Relaxed structures from a DFT study of these cases:
- an O vacancy with added 2 F near the interface of amorphous HfO2 on amorphous InGa3Zn2O8
- an O vacancy near the interface of amorphous HfO2 on amorphous InGa3Zn2O8

They can include metastable forms and reference structures, such as a clean host or a free molecule. Learned potentials proposed many of the starting structures, and made any amorphous part.

A periodic cell (F2Ga30Hf40In10O159Zn20), relaxed in r2SCAN:
261
Lattice="11 0 0 0 11 0 0 0 25.96" pbc="T T T"
Ga 0.851 4.853 0.2
O 0.606 1.334 0.38
Ga 1.797 9.345 0.554
O 4.489 5.74 0.728
O 4.285 10.99 0.662
O 0.583 7.987 0.766
O 3.445 8.461 0.92
Zn 4.732 1.9 0.969
O 10.234 5.824 0.957
In 9.704 2.44 1.083
O 7.649 9.974 1.325
Zn 7.23 0.858 1.705
O 1.798 5.506 1.699
O 7.157 5.869 1.676
Zn 7.079 7.967 1.784
In 9.743 9.847 1.836
O 0.982 10.352 1.921
Ga 1.369 1.295 2.13
O 6.191 2.614 2.102
Zn 5.688 4.58 2.083
Ga 4.489 9.778 2.099
O 3.126 2.029 2.171
Ga 0.459 6.776 2.27
O 9.061 7.817 2.303
O 0.554 3.034 2.389
O 9.297 0.877 2.482
O 8.849 3.707 2.545
Ga 8.866 5.585 2.496
In 3.426 6.785 2.469
Zn 2.609 3.845 2.702
O 5.219 8.088 2.853
O 5.742 0.064 3.029
O 1.644 7.867 3.164
O 4.209 4.919 3.363
O 3.294 10.171 3.447
Zn 7.521 2.811 3.606
O 10.541 5.792 3.57
Zn 4.018 1.009 3.695
Ga 1.454 9.672 3.728
Ga 0.152 4.073 3.896
O 10.285 9.659 4.003
O 1.14 0.763 4.053
O 8.076 6.101 4.187
In 10.059 0.813 4.513
In 9.079 7.928 4.482
Ga 6.733 10.664 4.509
O 1.882 4.281 4.57
Ga 5.476 7.898 4.695
O 7.121 8.896 4.669
O 3.414 6.922 4.849
O 7.995 1.013 4.949
O 10.207 2.987 5.045
O 6.467 3.554 4.979
Ga 3.453 5.082 5.155
O 3.655 1.926 5.282
Ga 7.137 5.168 5.418
O 1.631 9.389 5.604
O 5.808 6.402 5.668
In 1.889 1.174 6.03
O 5.898 0.222 6.055
Ga 2.765 8.072 6.1
Zn 5.022 2.892 6.161
O 4.582 8.71 6.32
O 9.875 7.77 6.403
O 10.795 0.301 6.554
Zn 0.007 9.291 6.689
Ga 7.461 1.149 6.799
Ga 10.408 3.4 6.818
O 4.027 4.524 6.831
O 7.977 5.087 7.034
Ga 4.769 10.357 7.185
O 1.006 2.597 7.309
O 3.063 0.017 7.433
Zn 5.685 7.239 7.373
O 10.484 5.082 7.494
O 9.059 2.316 7.594
O 6.295 2.368 7.57
Ga 9.053 6.583 7.588
O 2.065 7.459 7.694
O 8.323 10.783 7.795
O 7.468 7.807 7.861
Ga 9.937 0.643 8.205
Zn 0.93 5.965 8.244
In 7.671 3.697 8.661
Ga 4.137 4.658 8.748
O 0.403 9.807 8.668
O 5.818 10.328 8.698
Ga 7.509 9.383 8.788
O 4.575 6.688 8.851
Ga 2.203 10.336 8.916
Zn 1.714 2.648 9.012
O 3.702 2.861 9.127
Zn 5.429 1.684 9.2
O 10.307 6.954 9.241
F 8.076 5.888 9.305
Ga 2.888 7.417 9.425
O 3.503 9.193 9.546
O 5.888 4.568 9.592
O 2.412 5.486 9.575
O 1.909 0.769 9.98
O 9.892 0.96 10.045
Ga 10.772 8.668 10.036
O 7.163 2.149 10.094
O 8.951 9.227 10.133
In 6.231 6.56 10.227
O 6.503 8.653 10.448
O 9.008 4.017 10.579
Ga 9.674 5.754 10.562
O 1.443 7.876 10.627
Ga 4.958 9.903 10.579
O 4.816 0.73 10.722
O 1.178 3.154 10.778
Ga 8.285 1.014 10.988
Zn 0.463 0.408 11.145
In 3.272 1.992 11.2
Ga 1.891 4.839 11.38
F 8.375 6.682 11.514
Zn 7.321 3.505 11.621
O 3.555 4.019 11.7
O 0.07 5.38 11.695
Ga 7.943 8.973 11.692
O 0.076 9.573 11.855
O 5.149 6.643 11.96
In 10.346 3.123 12.082
O 7.562 10.755 12.127
O 4.654 9.411 12.326
O 8.375 2.074 12.55
Ga 1.203 8.035 12.502
Ga 4.742 5.013 12.58
O 0.016 1.254 12.833
O 2.178 6.312 12.842
O 2.853 0.926 12.934
O 6.274 4.116 13.015
Zn 5.751 8.088 13.206
O 7.67 8.275 13.321
O 1.281 3.676 13.383
O 10.683 7.438 13.47
Zn 10.412 10.376 13.484
Zn 3.55 10.211 13.587
O 9.721 4.223 13.814
Hf 0.291 5.52 13.878
O 2.196 8.636 14.029
Hf 7.415 0.841 14.088
Hf 1.597 1.89 14.135
O 4.315 5.217 14.417
Zn 8.998 7.515 14.526
O 5.738 2.024 14.731
Hf 3.22 6.923 14.716
O 8.932 10.701 14.691
O 4.967 7.939 14.961
Hf 5.765 4.013 15.086
O 0.546 10.784 15.056
O 8.47 2.155 15.349
O 6.142 10.611 15.277
O 1.69 5.684 15.377
O 3.056 2.436 15.514
O 3.331 10.576 15.495
O 7.338 5.088 15.617
O 10.096 5.97 15.621
O 0.424 2.166 15.788
Hf 9.148 4.117 15.813
Hf 9.941 0.854 16.108
Hf 4.612 0.979 16.129
O 7.994 7.949 16.114
Hf 1.615 9.467 16.144
Hf 6.187 8.869 16.438
O 2.743 7.688 16.601
O 0.027 8.13 16.707
O 10.969 4.125 17.049
O 5.422 3.941 17.059
Hf 0.699 6.22 17.084
Hf 1.841 2.998 17.161
O 10.095 10.394 17.501
O 5.956 1.198 17.627
O 5.502 7.179 17.554
O 8.45 4.266 17.723
Hf 9.153 8.499 17.739
Hf 6.855 5.611 17.831
O 9.527 1.836 17.888
O 3.502 1.877 17.902
O 4.942 9.711 17.925
O 7.491 9.678 17.93
O 2.153 10.144 17.873
O 2.193 4.834 18.019
Hf 3.706 8.07 18.444
O 1.048 1.817 18.585
O 8.25 6.848 18.665
Hf 5.278 2.832 18.825
Hf 10.069 3.647 18.9
O 10.76 5.771 18.901
O 1.67 7.521 18.98
Hf 6.409 10.934 19.234
Hf 10.067 0.421 19.262
Hf 2.669 0.515 19.329
O 6.088 4.754 19.45
O 10.146 8.444 19.543
O 3.849 6.449 19.679
O 6.92 2.086 19.806
Hf 1.786 5.628 19.927
O 4.624 0.934 20.003
O 3.251 9.418 20.09
O 8.359 10.81 20.128
O 0.778 10.786 20.166
O 0.725 3.92 20.337
O 8.856 4.528 20.256
O 4.174 3.445 20.438
Hf 9.469 6.503 20.441
O 9.855 2.088 20.468
Hf 0.976 8.775 20.515
O 6.135 9.751 20.949
O 2.349 1.615 21.145
Hf 4.738 5.32 21.199
Hf 7.616 3.263 21.284
O 0.412 6.799 21.264
O 8.055 7.691 21.306
Hf 0.547 2.312 21.545
O 2.655 5.602 21.754
Hf 8.106 9.631 21.815
Hf 4.361 9.047 21.873
O 10.265 9.495 21.928
Hf 4.198 2.013 22.011
O 6.638 4.9 21.997
O 5.295 7.185 22.015
O 2.275 8.446 22.162
O 6.217 2.141 22.497
O 9.145 5.719 22.451
O 4.204 10.964 22.524
O 8.691 2.827 22.944
O 4.229 3.975 22.905
Hf 7.242 6.678 22.938
O 0.462 3.493 23.14
Hf 1.615 6.766 23.085
O 0.42 0.943 23.236
O 7.219 8.7 23.498
O 8.665 10.767 23.499
Hf 10.652 10.159 23.746
Hf 9.633 4.403 23.889
O 0.281 8.199 23.947
O 3.153 1.717 24.029
O 4.277 8.923 24.019
Hf 7.092 2.195 24.398
O 3.093 6.369 24.404
O 0.302 5.795 24.527
O 5.781 5.963 24.457
Hf 3.906 10.86 24.56
O 6.054 0.307 24.674
Hf 1.252 2.19 24.672
O 8.482 6.52 24.713
Hf 4.125 4.487 24.793
O 1.908 10.284 24.954
O 8.021 3.905 25.084
Hf 7.482 9.966 25.155
O 5.406 3.002 25.384
Hf 10.17 7.365 25.403
Hf 4.629 7.454 25.365
O 10.659 3.501 25.532
O 2.317 3.828 25.485
O 9.592 9.416 25.529
Zn 7.174 5.467 25.791
O 8.191 1.259 25.878
O 6.293 8.377 25.956

A periodic cell (F2Ga30Hf40In10O159Zn20), relaxed in r2SCAN:
261
Lattice="11 0 0 0 11 0 0 0 25.96" pbc="T T T"
O 6.243 8.409 0.01
Ga 0.853 4.841 0.174
O 0.62 1.332 0.389
Ga 1.78 9.371 0.555
O 4.49 5.74 0.742
O 4.266 10.997 0.665
O 10.257 5.844 0.937
O 0.442 8.12 0.855
O 3.411 8.461 0.906
Zn 4.766 1.893 0.988
In 9.734 2.446 1.097
O 7.696 9.964 1.299
Zn 7.282 0.854 1.698
O 1.805 5.523 1.66
O 7.158 5.86 1.702
Zn 7.062 7.976 1.768
In 9.777 9.798 1.82
O 1.041 10.383 1.958
Ga 1.395 1.301 2.132
O 6.212 2.632 2.141
Zn 5.682 4.58 2.07
Ga 4.479 9.781 2.086
O 3.148 2.034 2.178
Ga 0.485 6.787 2.26
O 0.575 3.042 2.378
O 8.989 7.779 2.358
O 9.33 0.86 2.467
Ga 8.873 5.64 2.531
In 3.442 6.769 2.453
O 8.904 3.745 2.564
Zn 2.599 3.847 2.688
O 5.206 8.088 2.84
O 5.762 0.066 2.965
O 1.696 7.867 3.14
O 4.205 4.904 3.369
O 3.343 10.172 3.496
Zn 7.54 2.892 3.618
O 10.575 5.819 3.558
Zn 4.05 1.023 3.704
Ga 1.501 9.671 3.734
Ga 0.117 4.079 3.871
O 10.265 9.646 3.991
O 1.153 0.778 4.07
O 8.166 6.062 4.298
In 10.064 0.802 4.5
In 9.025 7.965 4.522
Ga 6.73 10.678 4.46
O 1.855 4.254 4.559
Ga 5.407 7.918 4.688
O 7.065 8.911 4.704
O 8.001 1.003 4.926
O 3.419 6.897 4.873
O 10.207 2.989 5.044
O 6.597 3.576 5.104
Ga 3.418 5.05 5.146
O 3.669 2.015 5.247
Ga 7.186 5.218 5.55
O 1.562 9.311 5.583
O 5.853 6.458 5.675
O 5.833 0.295 5.945
In 1.869 1.345 5.994
Ga 2.693 8.015 6.115
Zn 5.044 2.934 6.167
O 4.51 8.731 6.297
O 9.665 7.932 6.518
O 10.79 0.361 6.558
Ga 7.428 1.169 6.747
Zn 10.97 9.339 6.685
Ga 10.382 3.447 6.812
O 4.032 4.549 6.818
Ga 4.679 10.431 7.058
O 2.965 0.057 7.345
O 1.005 2.715 7.316
O 7.892 5.245 7.275
O 10.471 5.187 7.35
Zn 5.595 7.284 7.343
O 6.288 2.364 7.573
O 9.041 2.358 7.583
Ga 9.084 6.636 7.699
O 1.914 7.455 7.689
O 8.277 10.809 7.77
Ga 9.899 0.669 8.201
O 7.313 7.692 8.24
Zn 0.862 5.871 8.356
O 5.723 10.444 8.555
In 7.623 3.685 8.689
Ga 4.129 4.679 8.745
O 0.317 9.845 8.668
O 4.429 6.738 8.783
Ga 7.378 9.484 8.804
Ga 2.131 10.367 8.844
Zn 1.749 2.646 9.005
O 3.739 2.861 9.081
Zn 5.448 1.573 9.163
O 10.108 6.909 9.365
Ga 2.763 7.436 9.395
O 5.925 4.739 9.481
O 3.404 9.215 9.513
O 2.35 5.476 9.579
O 1.93 0.774 9.96
O 9.908 1.069 10.04
Ga 10.66 8.713 10.039
O 7.109 2.188 10.133
In 6.137 6.75 10.055
O 8.867 9.415 10.125
O 8.798 4.269 10.419
O 6.35 8.906 10.456
O 1.319 7.865 10.583
Ga 4.765 9.929 10.643
O 4.806 0.731 10.74
O 1.25 3.119 10.793
Ga 9.538 5.863 10.934
F 8.048 6.988 10.895
Ga 8.291 1.099 10.982
Zn 0.485 0.445 11.143
In 3.316 2.053 11.176
O 3.692 4.102 11.53
Ga 1.958 4.829 11.45
Zn 7.393 3.631 11.68
O 0.08 5.237 11.69
Ga 7.823 9.139 11.656
O 0.05 9.619 11.812
O 5.22 6.671 11.889
In 10.44 3.087 12.071
O 7.518 10.908 12.17
O 4.436 9.354 12.345
O 8.532 2.191 12.49
Ga 4.831 5.051 12.528
Ga 1.199 8.071 12.479
F 8.872 5.706 12.792
O 2.18 6.383 12.78
O 0.202 1.26 12.89
O 3.009 1.073 12.991
O 6.233 4.019 13.063
Zn 5.693 8.108 13.16
O 7.614 8.302 13.211
O 1.58 3.841 13.28
O 10.687 7.462 13.406
Zn 10.425 10.361 13.476
Zn 3.474 10.268 13.638
Hf 0.26 5.524 13.851
O 2.165 8.656 14.043
Hf 7.417 0.854 14.121
Hf 1.756 2.097 14.111
O 10.153 3.839 14.055
O 4.294 5.263 14.335
Zn 8.898 7.401 14.367
Hf 3.201 6.947 14.675
O 8.916 10.698 14.662
O 5.767 2.009 14.788
O 4.96 7.947 14.935
Hf 5.621 3.979 15.122
O 0.414 10.559 15.111
O 1.66 5.715 15.324
O 6.149 10.598 15.263
O 8.507 2.113 15.371
O 3.226 2.596 15.533
O 3.251 10.644 15.523
O 7.265 4.999 15.625
O 10.036 5.938 15.563
O 0.673 1.954 15.833
Hf 9.113 4.087 15.808
O 8.008 7.929 16.041
Hf 10.001 0.802 16.08
Hf 4.639 0.94 16.156
Hf 1.597 9.408 16.174
Hf 6.2 8.826 16.406
O 2.773 7.661 16.595
O 0.032 8.05 16.75
O 10.972 4.041 16.999
O 5.389 3.951 17.122
Hf 0.67 6.138 17.054
Hf 1.896 2.944 17.198
O 5.526 7.157 17.548
O 10.053 10.352 17.499
O 5.999 1.185 17.633
O 8.463 4.227 17.743
Hf 9.15 8.442 17.702
Hf 6.845 5.556 17.835
O 3.524 1.793 17.896
O 9.601 1.803 17.866
O 7.477 9.611 17.92
O 4.928 9.711 17.865
O 2.126 10.082 17.919
O 2.181 4.815 17.997
Hf 3.719 8.047 18.433
O 8.257 6.804 18.649
O 1.095 1.799 18.655
Hf 5.298 2.79 18.849
Hf 10.092 3.611 18.895
O 10.766 5.724 18.889
O 1.695 7.493 18.999
Hf 10.081 0.385 19.25
Hf 6.426 10.892 19.212
Hf 2.691 0.46 19.344
O 6.141 4.695 19.493
O 10.144 8.402 19.531
O 3.875 6.398 19.651
O 6.944 2.055 19.816
Hf 1.801 5.604 19.916
O 4.652 0.91 20.003
O 3.296 9.394 20.087
O 8.367 10.775 20.105
O 0.777 10.758 20.196
O 0.75 3.893 20.342
O 8.901 4.503 20.287
O 9.872 2.054 20.448
O 4.17 3.42 20.438
Hf 9.468 6.487 20.438
Hf 0.968 8.742 20.497
O 6.137 9.713 20.914
O 2.382 1.552 21.162
Hf 4.748 5.301 21.198
Hf 7.61 3.262 21.271
O 0.41 6.765 21.262
O 8.049 7.661 21.31
Hf 0.577 2.257 21.509
O 2.672 5.594 21.744
Hf 8.096 9.609 21.797
Hf 4.377 9.03 21.872
O 10.25 9.438 21.93
Hf 4.216 1.991 22.016
O 6.641 4.894 22.019
O 5.283 7.162 22.017
O 2.28 8.429 22.138
O 6.226 2.138 22.506
O 9.139 5.73 22.51
O 4.254 10.948 22.534
O 8.708 2.783 22.913
O 4.235 3.959 22.908
Hf 7.23 6.674 22.958
O 0.497 3.445 23.114
Hf 1.628 6.757 23.071
O 0.418 0.919 23.227
O 7.134 8.722 23.458
O 8.651 10.75 23.474
Hf 10.646 10.14 23.728
Hf 9.685 4.328 23.824
O 3.175 1.702 24.024
O 0.344 8.203 23.975
O 4.242 8.907 24.021
Hf 7.102 2.212 24.401
O 3.083 6.343 24.411
O 0.296 5.78 24.5
O 5.774 5.961 24.477
Hf 3.923 10.848 24.564
O 6.071 0.317 24.706
Hf 1.271 2.15 24.666
Hf 4.131 4.473 24.79
O 8.41 6.705 24.765
O 8.028 3.97 24.999
O 1.91 10.314 24.96
Hf 7.482 9.937 25.127
O 5.425 3.009 25.408
Hf 4.608 7.447 25.363
Hf 10.176 7.352 25.38
O 10.666 3.486 25.515
O 2.32 3.807 25.477
O 9.586 9.423 25.482
Zn 7.212 5.498 25.801
O 8.21 1.326 25.891

A periodic cell (F2Ga30Hf40In10O159Zn20), relaxed in r2SCAN:
261
Lattice="11 0 0 0 11 0 0 0 25.96" pbc="T T T"
O 6.261 8.394 0.002
Ga 0.853 4.839 0.18
O 0.616 1.323 0.38
Ga 1.789 9.354 0.546
O 4.498 5.732 0.732
O 4.268 10.982 0.662
O 0.483 8.076 0.836
O 10.253 5.827 0.941
O 3.422 8.449 0.904
Zn 4.758 1.88 0.986
In 9.727 2.431 1.088
O 7.677 9.962 1.31
Zn 7.269 0.846 1.708
O 1.809 5.508 1.666
O 7.157 5.848 1.698
Zn 7.058 7.961 1.767
In 9.771 9.803 1.806
O 1.033 10.364 1.938
Ga 1.387 1.285 2.131
O 6.209 2.609 2.133
Zn 5.691 4.561 2.071
Ga 4.481 9.767 2.089
O 3.142 2.018 2.179
Ga 0.483 6.768 2.264
O 8.998 7.774 2.322
O 0.575 3.028 2.373
In 3.443 6.761 2.443
O 9.327 0.85 2.461
Ga 8.872 5.603 2.516
O 8.882 3.716 2.55
Zn 2.603 3.835 2.681
O 5.21 8.07 2.841
O 5.744 0.052 2.987
O 1.687 7.844 3.154
O 4.213 4.897 3.362
O 3.326 10.144 3.483
Zn 7.545 2.838 3.618
O 10.564 5.791 3.552
Zn 4.02 0.995 3.706
Ga 1.481 9.652 3.726
Ga 0.131 4.058 3.875
O 10.282 9.629 3.962
O 1.153 0.747 4.066
O 8.147 6.046 4.272
In 10.062 0.77 4.496
O 1.868 4.262 4.545
In 9.025 7.952 4.473
Ga 6.71 10.649 4.479
Ga 5.411 7.88 4.692
O 7.066 8.883 4.694
O 7.988 0.983 4.91
O 3.442 6.902 4.869
O 10.209 2.938 5.01
O 6.567 3.537 5.079
Ga 3.429 5.051 5.135
O 3.653 1.935 5.282
Ga 7.175 5.173 5.513
O 1.585 9.325 5.591
O 5.861 6.425 5.688
O 5.853 0.239 6.001
In 1.872 1.209 6.03
Ga 2.726 8.029 6.116
Zn 5.029 2.89 6.158
O 4.542 8.7 6.322
O 9.683 7.91 6.442
O 10.791 0.304 6.559
Ga 7.444 1.147 6.746
Zn 0.002 9.285 6.722
Ga 10.408 3.373 6.778
O 4.032 4.521 6.802
Ga 4.714 10.378 7.127
O 10.533 5.139 7.195
O 7.925 5.166 7.222
O 1.017 2.639 7.31
Zn 5.626 7.245 7.367
O 3 10.99 7.413
O 9.044 2.304 7.549
O 6.285 2.335 7.572
Ga 9.113 6.567 7.557
O 1.949 7.455 7.687
O 8.273 10.76 7.729
Ga 9.894 0.601 8.206
Zn 0.896 5.856 8.229
O 7.352 7.609 8.252
O 5.74 10.311 8.643
In 7.67 3.64 8.671
Ga 4.145 4.677 8.717
O 0.339 9.802 8.699
O 4.429 6.691 8.791
Ga 7.431 9.411 8.796
Ga 2.146 10.335 8.923
Zn 1.714 2.677 9.021
O 3.719 2.893 9.118
O 10.117 6.856 9.148
Zn 5.416 1.645 9.178
Ga 2.756 7.409 9.43
O 5.948 4.686 9.472
O 2.317 5.467 9.573
O 3.408 9.177 9.613
O 1.91 0.805 9.951
O 9.891 1.048 10.023
O 7.122 2.156 10.122
In 6.123 6.701 10.105
Ga 10.641 8.672 10.094
O 8.878 9.461 10.06
O 9 4.112 10.367
O 6.455 8.775 10.505
O 1.291 7.814 10.61
Ga 4.879 9.91 10.615
O 4.788 0.731 10.702
Ga 9.62 5.855 10.657
O 1.173 3.16 10.796
Ga 8.296 1.048 10.993
Zn 0.466 0.494 11.14
In 3.279 2.027 11.194
F 7.806 6.141 11.217
Ga 1.866 4.848 11.428
F 9.658 7.616 11.482
Zn 7.341 3.608 11.581
O 3.565 4.057 11.666
Ga 7.965 9.036 11.671
O 10.996 5.328 11.752
O 5.01 6.71 11.862
O 0.153 9.675 11.871
In 10.332 3.177 12.073
O 7.635 10.805 12.196
O 4.643 9.464 12.373
O 8.404 2.172 12.505
Ga 4.756 5.071 12.53
Ga 1.172 8.082 12.511
O 2.13 6.343 12.832
O 2.87 0.976 12.939
O 0.03 1.323 12.851
O 6.27 4.16 12.993
Zn 5.731 8.075 13.152
O 7.66 8.136 13.192
O 1.33 3.743 13.381
Zn 10.45 10.436 13.487
Zn 3.532 10.255 13.619
O 10.794 7.513 13.691
O 9.732 4.244 13.848
Hf 0.299 5.552 13.932
O 2.232 8.667 14.024
Hf 7.44 0.867 14.104
Hf 1.622 1.962 14.125
O 4.317 5.254 14.374
Zn 9.009 7.608 14.487
O 5.763 2.057 14.718
Hf 3.229 6.951 14.706
O 8.953 10.702 14.695
O 4.993 7.948 14.942
Hf 5.754 4.046 15.063
O 0.565 10.787 15.075
O 8.509 2.157 15.348
O 6.176 10.639 15.273
O 1.723 5.688 15.403
O 3.088 2.479 15.515
O 3.35 10.605 15.528
O 7.339 5.089 15.632
O 10.115 5.957 15.687
O 0.46 2.175 15.786
Hf 9.154 4.125 15.836
Hf 9.973 0.855 16.108
Hf 4.631 1.014 16.121
O 8.012 7.984 16.076
Hf 1.624 9.463 16.148
Hf 6.195 8.879 16.424
O 2.777 7.703 16.598
O 0.055 8.128 16.738
O 5.421 3.943 17.05
O 10.987 4.106 17.079
Hf 0.714 6.214 17.104
Hf 1.859 2.997 17.172
O 5.522 7.183 17.545
O 10.104 10.388 17.499
O 5.974 1.204 17.621
O 8.452 4.256 17.747
Hf 9.166 8.49 17.727
Hf 6.857 5.604 17.828
O 9.549 1.831 17.888
O 3.519 1.866 17.897
O 4.96 9.709 17.932
O 7.504 9.67 17.924
O 2.16 10.119 17.89
O 2.213 4.826 18.037
Hf 3.723 8.07 18.444
O 1.072 1.797 18.59
O 8.264 6.842 18.652
Hf 5.29 2.83 18.82
Hf 10.078 3.641 18.914
O 10.773 5.763 18.921
O 1.685 7.508 18.986
Hf 6.418 10.925 19.221
Hf 10.076 0.41 19.259
Hf 2.685 0.501 19.325
O 6.101 4.745 19.453
O 10.152 8.439 19.543
O 3.869 6.447 19.681
O 6.932 2.086 19.803
Hf 1.799 5.617 19.934
O 4.641 0.931 19.998
O 3.266 9.415 20.093
O 8.366 10.804 20.124
O 0.783 10.782 20.181
O 0.744 3.902 20.343
O 8.877 4.53 20.286
O 4.183 3.439 20.437
Hf 9.475 6.507 20.448
O 9.868 2.077 20.463
Hf 0.984 8.769 20.508
O 6.139 9.739 20.93
O 2.372 1.592 21.145
Hf 4.751 5.316 21.196
Hf 7.616 3.259 21.279
O 0.417 6.792 21.272
O 8.053 7.682 21.311
Hf 0.567 2.28 21.531
O 2.671 5.597 21.758
Hf 8.101 9.627 21.807
Hf 4.373 9.042 21.869
O 10.264 9.468 21.933
Hf 4.214 2.004 22.004
O 6.647 4.9 22.001
O 5.295 7.177 22.023
O 2.283 8.441 22.154
O 6.229 2.138 22.502
O 9.147 5.736 22.495
O 4.233 10.958 22.525
O 8.708 2.799 22.925
O 4.242 3.964 22.907
Hf 7.236 6.681 22.952
O 0.486 3.466 23.128
Hf 1.626 6.766 23.08
O 0.424 0.928 23.229
O 7.17 8.718 23.477
O 8.66 10.76 23.488
Hf 10.654 10.148 23.74
Hf 9.667 4.356 23.85
O 3.168 1.709 24.024
O 0.323 8.202 23.972
O 4.26 8.915 24.016
Hf 7.099 2.203 24.401
O 3.087 6.349 24.413
O 0.3 5.785 24.51
O 5.778 5.957 24.465
Hf 3.917 10.854 24.558
O 6.061 0.313 24.693
Hf 1.267 2.163 24.669
Hf 4.132 4.473 24.791
O 8.433 6.638 24.752
O 1.908 10.296 24.95
O 8.024 3.945 25.029
Hf 7.482 9.952 25.14
O 5.42 3.001 25.406
Hf 4.618 7.447 25.354
Hf 10.174 7.35 25.39
O 10.663 3.486 25.52
O 2.321 3.81 25.48
O 9.588 9.417 25.502
Zn 7.195 5.484 25.799
O 8.201 1.292 25.883
